Relaxed structures from a DFT study of an adlayer of NH on Si-terminated CoSi2(111)

They can include metastable forms and reference structures, such as a clean host or a free molecule. Learned potentials proposed many of the starting structures, and made any amorphous part.

A slab (Co36HNSi72), relaxed in rev-vdW-DF2 with the first 54 atoms held:
110
Lattice="11.3475 0 0 -5.6737 9.8272 0 0 0 27.5" pbc="T T F"
Si 0 2.184 6
Si 3.783 2.184 6
Si 7.565 2.184 6
Si -1.891 5.46 6
Si 1.891 5.46 6
Si 5.674 5.46 6
Si -3.782 8.735 6
Si 0 8.735 6
Si 3.783 8.735 6
Co 1.891 1.092 6.772
Co 5.674 1.092 6.772
Co 9.456 1.092 6.772
Co 0 4.368 6.772
Co 3.783 4.368 6.772
Co 7.565 4.368 6.772
Co -1.891 7.643 6.772
Co 1.891 7.643 6.772
Co 5.674 7.643 6.772
Si 0 0 7.544
Si 3.783 0 7.544
Si 7.565 0 7.544
Si -1.891 3.276 7.544
Si 1.891 3.276 7.544
Si 5.674 3.276 7.544
Si -3.783 6.552 7.544
Si 0 6.552 7.544
Si 3.783 6.552 7.544
Si 1.891 1.092 9.088
Si 5.674 1.092 9.088
Si 9.456 1.092 9.088
Si 0 4.368 9.088
Si 3.783 4.368 9.088
Si 7.565 4.368 9.088
Si -1.891 7.643 9.088
Si 1.891 7.643 9.088
Si 5.674 7.643 9.088
Co 0 0 9.861
Co 3.783 0 9.861
Co 7.565 0 9.861
Co -1.891 3.276 9.861
Co 1.891 3.276 9.861
Co 5.674 3.276 9.861
Co -3.783 6.552 9.861
Co 0 6.552 9.861
Co 3.783 6.552 9.861
Si 0 2.184 10.633
Si 3.783 2.184 10.633
Si 7.565 2.184 10.633
Si -1.891 5.46 10.633
Si 1.891 5.46 10.633
Si 5.674 5.46 10.633
Si -3.782 8.735 10.633
Si 0 8.735 10.633
Si 3.783 8.735 10.633
Si -1.859 3.265 12.188
Si 1.929 3.263 12.194
Si 5.701 3.262 12.181
Si -3.764 6.532 12.195
Si 0.036 6.53 12.193
Si 3.812 6.527 12.193
Si -5.643 9.811 12.189
Si -1.863 9.826 12.195
Si 1.917 9.807 12.189
Co 0.03 2.17 12.928
Co 7.591 2.171 12.927
Co -1.864 5.448 12.937
Co 1.925 5.44 12.948
Co -3.757 8.724 12.939
Co 0.023 8.716 12.933
Co 3.81 8.717 12.93
Co 3.815 2.19 12.961
Co 5.688 5.433 12.958
Si 1.92 1.086 13.709
Si 5.7 1.082 13.697
Si 9.484 1.076 13.692
Si 7.587 4.348 13.702
Si 0.025 4.354 13.713
Si -1.872 7.632 13.711
Si 1.915 7.629 13.712
Si 5.696 7.626 13.71
Si 3.795 4.362 13.791
Si 7.626 2.148 15.224
Si 0.014 2.17 15.234
Si -1.877 5.444 15.248
Si 0.019 8.729 15.244
Si 3.802 8.726 15.239
Si 3.83 2.203 15.275
Si 1.927 5.438 15.269
Si 5.689 5.425 15.259
Si -3.767 8.726 15.26
Co 1.928 1.093 16.008
Co 5.707 1.094 15.992
Co 9.495 1.068 15.997
Co 7.572 4.331 16.002
Co 0.015 4.367 16.017
Co -1.871 7.631 16.016
Co 1.896 7.634 16.017
Co 5.694 7.611 16.014
Co 3.776 4.388 16.205
Si 1.817 3.23 16.696
Si -1.872 3.26 16.68
Si -3.755 6.534 16.674
Si 0 6.552 16.693
Si 3.778 6.632 16.693
Si -5.643 9.81 16.695
Si -1.866 9.815 16.67
Si 1.911 9.818 16.681
Si 5.798 3.186 16.848
N 4.602 3.834 17.872
H 4.78 4.514 18.615

A slab (Co36HNSi72), relaxed in rev-vdW-DF2 with the first 54 atoms held:
110
Lattice="11.3475 0 0 -5.6737 9.8272 0 0 0 27.5" pbc="T T F"
Si 0 2.184 6
Si 3.783 2.184 6
Si 7.565 2.184 6
Si -1.891 5.46 6
Si 1.891 5.46 6
Si 5.674 5.46 6
Si -3.782 8.735 6
Si 0 8.735 6
Si 3.783 8.735 6
Co 1.891 1.092 6.772
Co 5.674 1.092 6.772
Co 9.456 1.092 6.772
Co 0 4.368 6.772
Co 3.783 4.368 6.772
Co 7.565 4.368 6.772
Co -1.891 7.643 6.772
Co 1.891 7.643 6.772
Co 5.674 7.643 6.772
Si 0 0 7.544
Si 3.783 0 7.544
Si 7.565 0 7.544
Si -1.891 3.276 7.544
Si 1.891 3.276 7.544
Si 5.674 3.276 7.544
Si -3.783 6.552 7.544
Si 0 6.552 7.544
Si 3.783 6.552 7.544
Si 1.891 1.092 9.088
Si 5.674 1.092 9.088
Si 9.456 1.092 9.088
Si 0 4.368 9.088
Si 3.783 4.368 9.088
Si 7.565 4.368 9.088
Si -1.891 7.643 9.088
Si 1.891 7.643 9.088
Si 5.674 7.643 9.088
Co 0 0 9.861
Co 3.783 0 9.861
Co 7.565 0 9.861
Co -1.891 3.276 9.861
Co 1.891 3.276 9.861
Co 5.674 3.276 9.861
Co -3.783 6.552 9.861
Co 0 6.552 9.861
Co 3.783 6.552 9.861
Si 0 2.184 10.633
Si 3.783 2.184 10.633
Si 7.565 2.184 10.633
Si -1.891 5.46 10.633
Si 1.891 5.46 10.633
Si 5.674 5.46 10.633
Si -3.782 8.735 10.633
Si 0 8.735 10.633
Si 3.783 8.735 10.633
Si -1.858 3.263 12.188
Si 1.918 3.264 12.192
Si 5.711 3.26 12.19
Si -3.757 6.538 12.185
Si 0.039 6.541 12.185
Si 3.815 6.534 12.194
Si -1.862 9.806 12.194
Si 1.95 9.804 12.2
Si 5.678 9.805 12.199
Co 0.02 2.169 12.937
Co 3.809 2.172 12.932
Co 7.604 2.168 12.937
Co -1.863 5.45 12.92
Co 1.917 5.453 12.938
Co 5.705 5.451 12.939
Co -3.783 8.721 12.928
Co 0.054 8.725 12.925
Co 3.811 8.689 13.001
Si 1.906 1.077 13.702
Si 5.705 1.081 13.702
Si 9.479 1.069 13.725
Si 0.02 4.356 13.704
Si 3.804 4.363 13.709
Si 7.593 4.356 13.707
Si -1.867 7.65 13.671
Si 1.9 7.616 13.78
Si 5.71 7.613 13.784
Si 3.81 2.197 15.24
Si 1.93 5.424 15.248
Si 5.685 5.423 15.245
Si -1.866 5.47 15.191
Si -3.771 8.726 15.24
Si 0.043 8.728 15.239
Si 0.012 2.18 15.255
Si 7.611 2.181 15.256
Si 3.81 8.64 15.334
Co -1.864 7.753 15.942
Co 9.485 1.031 16.026
Co 1.893 1.086 16.003
Co 5.725 1.09 16.004
Co 0.005 4.376 16.01
Co 3.81 4.356 16.019
Co 7.607 4.378 16.013
Co 1.822 7.564 16.139
Co 5.802 7.558 16.145
Si 3.808 0.102 16.605
Si -1.87 3.239 16.684
Si 1.891 3.263 16.694
Si 5.714 3.263 16.695
Si -5.646 9.802 16.71
Si 1.905 9.805 16.703
Si 3.801 6.532 16.763
Si -3.527 6.445 16.946
Si -0.207 6.445 16.939
N -1.869 6.871 17.739
H -1.867 7.504 18.546

A slab (Co36H4N4Si72), relaxed in rev-vdW-DF2 with the first 54 atoms held:
116
Lattice="11.3475 0 0 -5.6737 9.8272 0 0 0 27.5" pbc="T T F"
Si 0 2.184 6
Si 3.783 2.184 6
Si 7.565 2.184 6
Si -1.891 5.46 6
Si 1.891 5.46 6
Si 5.674 5.46 6
Si -3.782 8.735 6
Si 0 8.735 6
Si 3.783 8.735 6
Co 1.891 1.092 6.772
Co 5.674 1.092 6.772
Co 9.456 1.092 6.772
Co 0 4.368 6.772
Co 3.783 4.368 6.772
Co 7.565 4.368 6.772
Co -1.891 7.643 6.772
Co 1.891 7.643 6.772
Co 5.674 7.643 6.772
Si 0 0 7.544
Si 3.783 0 7.544
Si 7.565 0 7.544
Si -1.891 3.276 7.544
Si 1.891 3.276 7.544
Si 5.674 3.276 7.544
Si -3.783 6.552 7.544
Si 0 6.552 7.544
Si 3.783 6.552 7.544
Si 1.891 1.092 9.088
Si 5.674 1.092 9.088
Si 9.456 1.092 9.088
Si 0 4.368 9.088
Si 3.783 4.368 9.088
Si 7.565 4.368 9.088
Si -1.891 7.643 9.088
Si 1.891 7.643 9.088
Si 5.674 7.643 9.088
Co 0 0 9.861
Co 3.783 0 9.861
Co 7.565 0 9.861
Co -1.891 3.276 9.861
Co 1.891 3.276 9.861
Co 5.674 3.276 9.861
Co -3.783 6.552 9.861
Co 0 6.552 9.861
Co 3.783 6.552 9.861
Si 0 2.184 10.633
Si 3.783 2.184 10.633
Si 7.565 2.184 10.633
Si -1.891 5.46 10.633
Si 1.891 5.46 10.633
Si 5.674 5.46 10.633
Si -3.782 8.735 10.633
Si 0 8.735 10.633
Si 3.783 8.735 10.633
Si 0.03 0.008 12.193
Si -1.834 3.276 12.206
Si 1.912 3.259 12.188
Si 5.696 3.251 12.191
Si -3.748 6.548 12.191
Si 0.019 6.544 12.178
Si 3.809 6.541 12.176
Si -1.903 9.809 12.18
Si 1.905 9.816 12.184
Co 3.784 2.154 12.936
Co 7.606 2.176 12.933
Co 1.908 5.444 12.918
Co 5.702 5.447 12.925
Co -0.017 8.729 12.926
Co 3.814 8.736 12.928
Co 0.057 2.173 12.992
Co -1.854 5.473 12.97
Co -3.785 8.721 12.964
Si 5.692 1.088 13.707
Si 9.492 1.085 13.728
Si 3.801 4.335 13.678
Si 7.605 4.366 13.721
Si 1.907 7.645 13.651
Si 5.663 7.615 13.732
Si 1.932 1.062 13.809
Si 0.025 4.367 13.762
Si -1.889 7.646 13.792
Si 7.615 2.179 15.233
Si 5.701 5.434 15.211
Si 1.951 5.461 15.169
Si -3.865 8.649 15.23
Si 0.03 8.731 15.165
Si 3.825 8.719 15.226
Si 3.816 2.143 15.259
Si 0.116 2.16 15.322
Si -1.82 5.518 15.308
Co 1.897 7.71 15.918
Co 5.707 1.141 15.998
Co 9.51 1.112 16.048
Co 7.629 4.349 16.026
Co 3.797 4.353 15.973
Co 0.072 4.402 16.099
Co 5.606 7.599 16.11
Co -2.034 7.674 16.14
Co 2.022 0.952 16.195
Si 5.699 3.34 16.61
Si 7.647 0.035 16.674
Si -1.834 3.292 16.677
Si 1.934 3.263 16.706
Si 7.452 6.465 16.708
Si 5.639 9.81 16.717
Si 3.683 6.458 16.84
Si 0.488 6.375 17.135
Si -0.842 9.24 17.361
N -2.548 9.527 17.381
N 2.143 6.873 17.773
N -0.739 7.494 17.848
N 6.274 0.322 17.863
H -3.101 9.142 18.159
H 6.326 0.993 18.634
H -1.294 7.135 18.633
H 2.186 7.533 18.556

A slab (Co36H4N4Si72), relaxed in rev-vdW-DF2 with the first 54 atoms held:
116
Lattice="11.3475 0 0 -5.6737 9.8272 0 0 0 27.5" pbc="T T F"
Si 0 2.184 6
Si 3.783 2.184 6
Si 7.565 2.184 6
Si -1.891 5.46 6
Si 1.891 5.46 6
Si 5.674 5.46 6
Si -3.782 8.735 6
Si 0 8.735 6
Si 3.783 8.735 6
Co 1.891 1.092 6.772
Co 5.674 1.092 6.772
Co 9.456 1.092 6.772
Co 0 4.368 6.772
Co 3.783 4.368 6.772
Co 7.565 4.368 6.772
Co -1.891 7.643 6.772
Co 1.891 7.643 6.772
Co 5.674 7.643 6.772
Si 0 0 7.544
Si 3.783 0 7.544
Si 7.565 0 7.544
Si -1.891 3.276 7.544
Si 1.891 3.276 7.544
Si 5.674 3.276 7.544
Si -3.783 6.552 7.544
Si 0 6.552 7.544
Si 3.783 6.552 7.544
Si 1.891 1.092 9.088
Si 5.674 1.092 9.088
Si 9.456 1.092 9.088
Si 0 4.368 9.088
Si 3.783 4.368 9.088
Si 7.565 4.368 9.088
Si -1.891 7.643 9.088
Si 1.891 7.643 9.088
Si 5.674 7.643 9.088
Co 0 0 9.861
Co 3.783 0 9.861
Co 7.565 0 9.861
Co -1.891 3.276 9.861
Co 1.891 3.276 9.861
Co 5.674 3.276 9.861
Co -3.783 6.552 9.861
Co 0 6.552 9.861
Co 3.783 6.552 9.861
Si 0 2.184 10.633
Si 3.783 2.184 10.633
Si 7.565 2.184 10.633
Si -1.891 5.46 10.633
Si 1.891 5.46 10.633
Si 5.674 5.46 10.633
Si -3.782 8.735 10.633
Si 0 8.735 10.633
Si 3.783 8.735 10.633
Si -1.868 3.257 12.18
Si 1.916 3.273 12.189
Si 5.702 3.277 12.185
Si -3.755 6.546 12.175
Si 0.029 6.545 12.177
Si 3.817 6.556 12.195
Si -1.862 9.796 12.194
Si 1.922 9.798 12.197
Si 5.677 9.795 12.2
Co 0.015 2.162 12.93
Co 3.81 2.169 12.926
Co 7.587 2.164 12.928
Co -1.869 5.451 12.917
Co 1.921 5.477 12.928
Co 5.708 5.474 12.949
Co -3.775 8.713 12.944
Co 0.035 8.704 12.962
Co 3.787 8.711 13.001
Si 1.905 1.078 13.702
Si 5.694 1.068 13.707
Si 9.466 1.08 13.738
Si 0.026 4.361 13.679
Si 3.803 4.372 13.694
Si 7.586 4.352 13.687
Si -1.878 7.625 13.731
Si 1.904 7.628 13.828
Si 5.681 7.644 13.799
Si 0.009 2.177 15.226
Si 3.822 2.175 15.221
Si 7.562 2.177 15.225
Si -1.869 5.418 15.163
Si 1.886 5.451 15.226
Si 5.726 5.466 15.242
Si -3.766 8.719 15.227
Si -0.018 8.683 15.265
Si 3.774 8.705 15.333
Co 1.901 1.067 16.013
Co 5.701 1.053 16.021
Co 0.051 4.352 15.964
Co 3.82 4.376 15.991
Co 7.603 4.362 16.003
Co -1.931 7.619 16.035
Co 9.468 1.125 16.072
Co 5.709 7.673 16.193
Co 1.853 7.6 16.254
Si 3.797 0.038 16.637
Si 1.98 3.235 16.6
Si 7.597 0.046 16.7
Si -0.006 0.078 16.67
Si 5.693 3.255 16.658
Si 3.806 6.489 16.693
Si 9.406 3.28 16.823
Si 7.613 6.117 17.297
Si -0.59 6.034 17.407
N -0.789 4.274 17.837
N 0.769 6.955 17.793
N -2.173 6.764 17.896
N 6.293 6.95 17.943
H -0.187 3.823 18.533
H -2.179 7.471 18.637
H 0.846 7.464 18.677
H 6.367 7.616 18.714

A slab (Co36H6N6Si72), relaxed in rev-vdW-DF2 with the first 54 atoms held:
120
Lattice="11.3475 0 0 -5.6737 9.8272 0 0 0 27.5" pbc="T T F"
Si 0 2.184 6
Si 3.783 2.184 6
Si 7.565 2.184 6
Si -1.891 5.46 6
Si 1.891 5.46 6
Si 5.674 5.46 6
Si -3.782 8.735 6
Si 0 8.735 6
Si 3.783 8.735 6
Co 1.891 1.092 6.772
Co 5.674 1.092 6.772
Co 9.456 1.092 6.772
Co 0 4.368 6.772
Co 3.783 4.368 6.772
Co 7.565 4.368 6.772
Co -1.891 7.643 6.772
Co 1.891 7.643 6.772
Co 5.674 7.643 6.772
Si 0 0 7.544
Si 3.783 0 7.544
Si 7.565 0 7.544
Si -1.891 3.276 7.544
Si 1.891 3.276 7.544
Si 5.674 3.276 7.544
Si -3.783 6.552 7.544
Si 0 6.552 7.544
Si 3.783 6.552 7.544
Si 1.891 1.092 9.088
Si 5.674 1.092 9.088
Si 9.456 1.092 9.088
Si 0 4.368 9.088
Si 3.783 4.368 9.088
Si 7.565 4.368 9.088
Si -1.891 7.643 9.088
Si 1.891 7.643 9.088
Si 5.674 7.643 9.088
Co 0 0 9.861
Co 3.783 0 9.861
Co 7.565 0 9.861
Co -1.891 3.276 9.861
Co 1.891 3.276 9.861
Co 5.674 3.276 9.861
Co -3.783 6.552 9.861
Co 0 6.552 9.861
Co 3.783 6.552 9.861
Si 0 2.184 10.633
Si 3.783 2.184 10.633
Si 7.565 2.184 10.633
Si -1.891 5.46 10.633
Si 1.891 5.46 10.633
Si 5.674 5.46 10.633
Si -3.782 8.735 10.633
Si 0 8.735 10.633
Si 3.783 8.735 10.633
Si 3.754 0.004 12.178
Si -1.853 3.281 12.191
Si 1.86 3.26 12.172
Si 5.683 3.273 12.183
Si 0.013 6.545 12.175
Si 3.817 6.532 12.183
Si -3.727 6.552 12.203
Si -5.624 9.801 12.199
Si 1.919 9.819 12.183
Co 3.74 2.192 12.92
Co 7.6 2.19 12.942
Co 1.893 5.442 12.916
Co 5.726 5.459 12.941
Co -0.027 8.745 12.884
Co 3.826 8.711 12.938
Co -0.003 2.149 12.977
Co -1.831 5.455 12.985
Co -3.748 8.716 13.033
Si 5.671 1.117 13.631
Si 1.88 7.639 13.641
Si 3.799 4.381 13.696
Si 7.621 4.371 13.732
Si 9.447 1.045 13.768
Si 1.887 1.079 13.815
Si 0.043 4.333 13.782
Si -1.85 7.623 13.808
Si 5.695 7.63 13.79
Si -0.004 8.813 15.117
Si -0.084 2.09 15.247
Si 3.792 2.228 15.153
Si 7.641 2.189 15.236
Si 1.924 5.439 15.202
Si 5.779 5.432 15.227
Si 3.78 8.684 15.239
Si -1.742 5.451 15.315
Si -3.698 8.717 15.366
Co 5.644 1.217 15.883
Co 1.802 7.748 15.887
Co 3.835 4.469 15.984
Co 0.132 4.224 16.119
Co 7.675 4.376 16.051
Co 9.395 0.982 16.185
Co 1.748 1.075 16.171
Co 5.635 7.55 16.157
Co -1.691 7.636 16.199
Si 7.411 0.009 16.66
Si 5.762 3.339 16.668
Si -3.702 6.558 16.727
Si 5.607 9.697 16.716
Si -1.848 3.302 16.831
Si 3.539 6.566 16.798
Si 0.268 6.361 16.947
Si -1.365 9.683 17.16
Si 2.947 2.722 17.337
N 1.234 2.959 17.323
N 1.929 6.872 17.715
N 5.984 0.369 17.751
N 3.076 0.978 17.859
N 9.711 2 17.938
N 4.394 3.633 17.851
H 0.636 2.58 18.075
H 6.054 1.045 18.52
H 1.916 7.518 18.513
H 8.98 1.829 18.636
H 4.448 4.295 18.629
H 2.527 0.635 18.655

A slab (Co36H6N6Si72), relaxed in rev-vdW-DF2 with the first 54 atoms held:
120
Lattice="11.3475 0 0 -5.6737 9.8272 0 0 0 27.5" pbc="T T F"
Si 0 2.184 6
Si 3.783 2.184 6
Si 7.565 2.184 6
Si -1.891 5.46 6
Si 1.891 5.46 6
Si 5.674 5.46 6
Si -3.782 8.735 6
Si 0 8.735 6
Si 3.783 8.735 6
Co 1.891 1.092 6.772
Co 5.674 1.092 6.772
Co 9.456 1.092 6.772
Co 0 4.368 6.772
Co 3.783 4.368 6.772
Co 7.565 4.368 6.772
Co -1.891 7.643 6.772
Co 1.891 7.643 6.772
Co 5.674 7.643 6.772
Si 0 0 7.544
Si 3.783 0 7.544
Si 7.565 0 7.544
Si -1.891 3.276 7.544
Si 1.891 3.276 7.544
Si 5.674 3.276 7.544
Si -3.783 6.552 7.544
Si 0 6.552 7.544
Si 3.783 6.552 7.544
Si 1.891 1.092 9.088
Si 5.674 1.092 9.088
Si 9.456 1.092 9.088
Si 0 4.368 9.088
Si 3.783 4.368 9.088
Si 7.565 4.368 9.088
Si -1.891 7.643 9.088
Si 1.891 7.643 9.088
Si 5.674 7.643 9.088
Co 0 0 9.861
Co 3.783 0 9.861
Co 7.565 0 9.861
Co -1.891 3.276 9.861
Co 1.891 3.276 9.861
Co 5.674 3.276 9.861
Co -3.783 6.552 9.861
Co 0 6.552 9.861
Co 3.783 6.552 9.861
Si 0 2.184 10.633
Si 3.783 2.184 10.633
Si 7.565 2.184 10.633
Si -1.891 5.46 10.633
Si 1.891 5.46 10.633
Si 5.674 5.46 10.633
Si -3.782 8.735 10.633
Si 0 8.735 10.633
Si 3.783 8.735 10.633
Si -1.853 3.269 12.195
Si 1.888 3.275 12.169
Si 5.682 3.287 12.185
Si -3.719 6.527 12.199
Si -0.02 6.545 12.176
Si 3.83 6.538 12.19
Si -5.634 9.824 12.192
Si -1.917 9.825 12.172
Si 1.898 9.824 12.186
Co 3.762 2.189 12.915
Co 7.569 2.2 12.922
Co 1.877 5.464 12.889
Co -0.042 8.733 12.916
Co 3.821 8.733 12.935
Co 0.043 2.177 12.973
Co -1.849 5.423 13.03
Co 5.746 5.459 12.996
Co -3.769 8.704 12.965
Si 1.893 7.66 13.627
Si 5.656 1.1 13.677
Si 9.468 1.101 13.699
Si 3.784 4.38 13.657
Si 1.93 1.06 13.783
Si 0.055 4.35 13.82
Si 7.617 4.35 13.84
Si -1.894 7.604 13.808
Si 5.682 7.642 13.79
Si 1.934 5.526 15.127
Si 3.776 2.213 15.191
Si 7.542 2.172 15.19
Si -3.79 8.655 15.249
Si -0.017 8.737 15.151
Si 3.858 8.755 15.242
Si 0.124 2.161 15.259
Si 5.753 5.431 15.309
Si -1.785 5.404 15.375
Co 3.766 4.52 15.912
Co 1.877 7.74 15.878
Co 9.367 1.11 15.986
Co 5.617 1.179 15.957
Co 2.002 0.972 16.139
Co 7.682 4.218 16.247
Co 0.238 4.34 16.214
Co -1.994 7.572 16.158
Co 5.672 7.708 16.203
Si 7.508 0.028 16.538
Si 3.709 6.628 16.727
Si 5.471 3.287 16.827
Si 7.47 6.436 16.78
Si -0.05 0.198 16.869
Si -1.535 3.146 17.017
Si 2.199 3.134 16.958
Si 0.56 6.377 17.163
Si -0.863 9.205 17.35
N -2.567 9.477 17.355
N 3.851 3.616 17.736
N 6.234 0.336 17.814
N 10.214 1.439 17.785
N 2.217 6.927 17.757
N -0.696 7.469 17.874
H -3.129 9.104 18.133
H 3.851 4.261 18.535
H 2.253 7.615 18.516
H 6.304 0.999 18.591
H 9.667 1.125 18.592
H -1.242 7.1 18.66

A slab (Co36H6N6Si72), relaxed in rev-vdW-DF2 with the first 54 atoms held:
120
Lattice="11.3475 0 0 -5.6737 9.8272 0 0 0 27.5" pbc="T T F"
Si 0 2.184 6
Si 3.783 2.184 6
Si 7.565 2.184 6
Si -1.891 5.46 6
Si 1.891 5.46 6
Si 5.674 5.46 6
Si -3.782 8.735 6
Si 0 8.735 6
Si 3.783 8.735 6
Co 1.891 1.092 6.772
Co 5.674 1.092 6.772
Co 9.456 1.092 6.772
Co 0 4.368 6.772
Co 3.783 4.368 6.772
Co 7.565 4.368 6.772
Co -1.891 7.643 6.772
Co 1.891 7.643 6.772
Co 5.674 7.643 6.772
Si 0 0 7.544
Si 3.783 0 7.544
Si 7.565 0 7.544
Si -1.891 3.276 7.544
Si 1.891 3.276 7.544
Si 5.674 3.276 7.544
Si -3.783 6.552 7.544
Si 0 6.552 7.544
Si 3.783 6.552 7.544
Si 1.891 1.092 9.088
Si 5.674 1.092 9.088
Si 9.456 1.092 9.088
Si 0 4.368 9.088
Si 3.783 4.368 9.088
Si 7.565 4.368 9.088
Si -1.891 7.643 9.088
Si 1.891 7.643 9.088
Si 5.674 7.643 9.088
Co 0 0 9.861
Co 3.783 0 9.861
Co 7.565 0 9.861
Co -1.891 3.276 9.861
Co 1.891 3.276 9.861
Co 5.674 3.276 9.861
Co -3.783 6.552 9.861
Co 0 6.552 9.861
Co 3.783 6.552 9.861
Si 0 2.184 10.633
Si 3.783 2.184 10.633
Si 7.565 2.184 10.633
Si -1.891 5.46 10.633
Si 1.891 5.46 10.633
Si 5.674 5.46 10.633
Si -3.782 8.735 10.633
Si 0 8.735 10.633
Si 3.783 8.735 10.633
Si -1.857 3.271 12.195
Si 1.9 3.251 12.179
Si 5.684 3.28 12.198
Si -3.752 6.547 12.186
Si 0.017 6.543 12.169
Si 3.829 6.524 12.187
Si -5.66 9.821 12.186
Si -1.927 9.813 12.179
Si 1.909 9.819 12.184
Co 3.768 2.165 12.937
Co 7.581 2.19 12.931
Co 1.913 5.432 12.908
Co -0.023 8.74 12.902
Co 3.814 8.709 12.937
Co 0.038 2.165 12.964
Co -1.858 5.465 12.957
Co 5.732 5.468 13.005
Co -3.81 8.717 12.983
Si 1.898 7.637 13.631
Si 5.675 1.095 13.698
Si 9.471 1.068 13.695
Si 3.809 4.343 13.696
Si 0.026 4.36 13.74
Si 1.918 1.062 13.803
Si 7.632 4.361 13.786
Si -1.904 7.642 13.754
Si 5.654 7.638 13.823
Si -0.011 8.716 15.132
Si 0.074 2.168 15.239
Si 7.58 2.194 15.221
Si 1.949 5.431 15.158
Si 3.779 2.163 15.259
Si -1.786 5.504 15.262
Si 5.772 5.475 15.305
Si -3.853 8.641 15.257
Si 3.841 8.679 15.264
Co 1.852 7.664 15.88
Co 9.372 1.034 15.972
Co 5.651 1.158 15.98
Co 3.84 4.381 15.997
Co 7.734 4.296 16.144
Co 0.064 4.377 16.087
Co -2.014 7.646 16.076
Co 1.963 0.981 16.192
Co 5.606 7.713 16.334
Si 1.839 9.798 16.526
Si 5.724 3.331 16.631
Si 1.936 3.28 16.696
Si 3.626 6.494 16.826
Si -1.673 3.163 16.922
Si 7.563 6.434 16.852
Si -0.093 0.298 16.951
Si 0.438 6.358 17.123
Si -0.899 9.231 17.323
N -2.609 9.496 17.316
N 6.246 0.287 17.817
N 10.101 1.556 17.784
N 2.086 6.868 17.764
N -0.783 7.486 17.834
N 6.666 7.282 18.032
H -3.188 9.022 18.032
H 2.105 7.552 18.527
H 6.331 0.954 18.589
H 9.542 1.26 18.59
H -1.355 7.137 18.612
H 6.125 6.757 18.726

A slab (Co36H6N6Si72), relaxed in rev-vdW-DF2 with the first 54 atoms held:
120
Lattice="11.3475 0 0 -5.6737 9.8272 0 0 0 27.5" pbc="T T F"
Si 0 2.184 6
Si 3.783 2.184 6
Si 7.565 2.184 6
Si -1.891 5.46 6
Si 1.891 5.46 6
Si 5.674 5.46 6
Si -3.782 8.735 6
Si 0 8.735 6
Si 3.783 8.735 6
Co 1.891 1.092 6.772
Co 5.674 1.092 6.772
Co 9.456 1.092 6.772
Co 0 4.368 6.772
Co 3.783 4.368 6.772
Co 7.565 4.368 6.772
Co -1.891 7.643 6.772
Co 1.891 7.643 6.772
Co 5.674 7.643 6.772
Si 0 0 7.544
Si 3.783 0 7.544
Si 7.565 0 7.544
Si -1.891 3.276 7.544
Si 1.891 3.276 7.544
Si 5.674 3.276 7.544
Si -3.783 6.552 7.544
Si 0 6.552 7.544
Si 3.783 6.552 7.544
Si 1.891 1.092 9.088
Si 5.674 1.092 9.088
Si 9.456 1.092 9.088
Si 0 4.368 9.088
Si 3.783 4.368 9.088
Si 7.565 4.368 9.088
Si -1.891 7.643 9.088
Si 1.891 7.643 9.088
Si 5.674 7.643 9.088
Co 0 0 9.861
Co 3.783 0 9.861
Co 7.565 0 9.861
Co -1.891 3.276 9.861
Co 1.891 3.276 9.861
Co 5.674 3.276 9.861
Co -3.783 6.552 9.861
Co 0 6.552 9.861
Co 3.783 6.552 9.861
Si 0 2.184 10.633
Si 3.783 2.184 10.633
Si 7.565 2.184 10.633
Si -1.891 5.46 10.633
Si 1.891 5.46 10.633
Si 5.674 5.46 10.633
Si -3.782 8.735 10.633
Si 0 8.735 10.633
Si 3.783 8.735 10.633
Si 7.603 0.001 12.175
Si 1.883 3.225 12.201
Si -1.859 3.272 12.184
Si 5.705 3.255 12.185
Si 0.044 6.544 12.164
Si -3.759 6.561 12.177
Si 3.824 6.575 12.193
Si -1.872 9.809 12.175
Si 5.673 9.823 12.207
Co 3.791 2.148 12.945
Co 7.617 2.171 12.936
Co 1.944 5.436 12.896
Co -1.859 5.468 12.915
Co 5.709 5.465 12.937
Co 0.039 8.732 12.92
Co -0.03 2.157 13.011
Co -3.776 8.742 12.955
Co 3.778 8.748 13.012
Si 5.714 1.09 13.719
Si 3.825 4.338 13.692
Si 0.023 4.366 13.697
Si 7.6 4.358 13.698
Si 1.892 7.611 13.72
Si -1.873 7.652 13.678
Si 1.875 1.09 13.784
Si 5.675 7.654 13.753
Si 9.448 1.074 13.881
Si 3.829 2.13 15.23
Si 7.578 2.196 15.224
Si 1.993 5.383 15.161
Si -1.895 5.48 15.162
Si 5.707 5.456 15.226
Si -3.777 8.722 15.243
Si 0.026 8.745 15.164
Si 3.661 8.699 15.345
Si -0.091 2.208 15.356
Co 5.72 1.156 16.025
Co 3.841 4.314 16.014
Co 7.632 4.385 16.012
Co 0.094 4.476 15.989
Co 1.757 7.461 16.026
Co -1.821 7.674 15.97
Co 1.827 1.115 16.134
Co 5.687 7.648 16.081
Co 9.349 1.077 16.359
Si 1.943 3.304 16.562
Si 3.826 6.493 16.642
Si 5.753 3.36 16.652
Si 5.644 9.793 16.699
Si 7.584 6.508 16.816
Si -1.838 3.516 16.909
Si -1.753 9.731 16.884
Si -0.671 6.479 17.453
Si 1.24 9.115 17.458
N 5.452 0.232 17.809
N 2.572 0.316 17.848
N -0.701 4.728 17.845
N 8.307 0.194 17.855
N -2.362 7.043 17.875
N 0.765 7.375 18.037
H -2.553 7.855 18.478
H 5.462 0.862 18.615
H 2.686 1.018 18.585
H -0.138 4.365 18.619
H 1.392 6.895 18.692
H 3.204 9.76 18.663
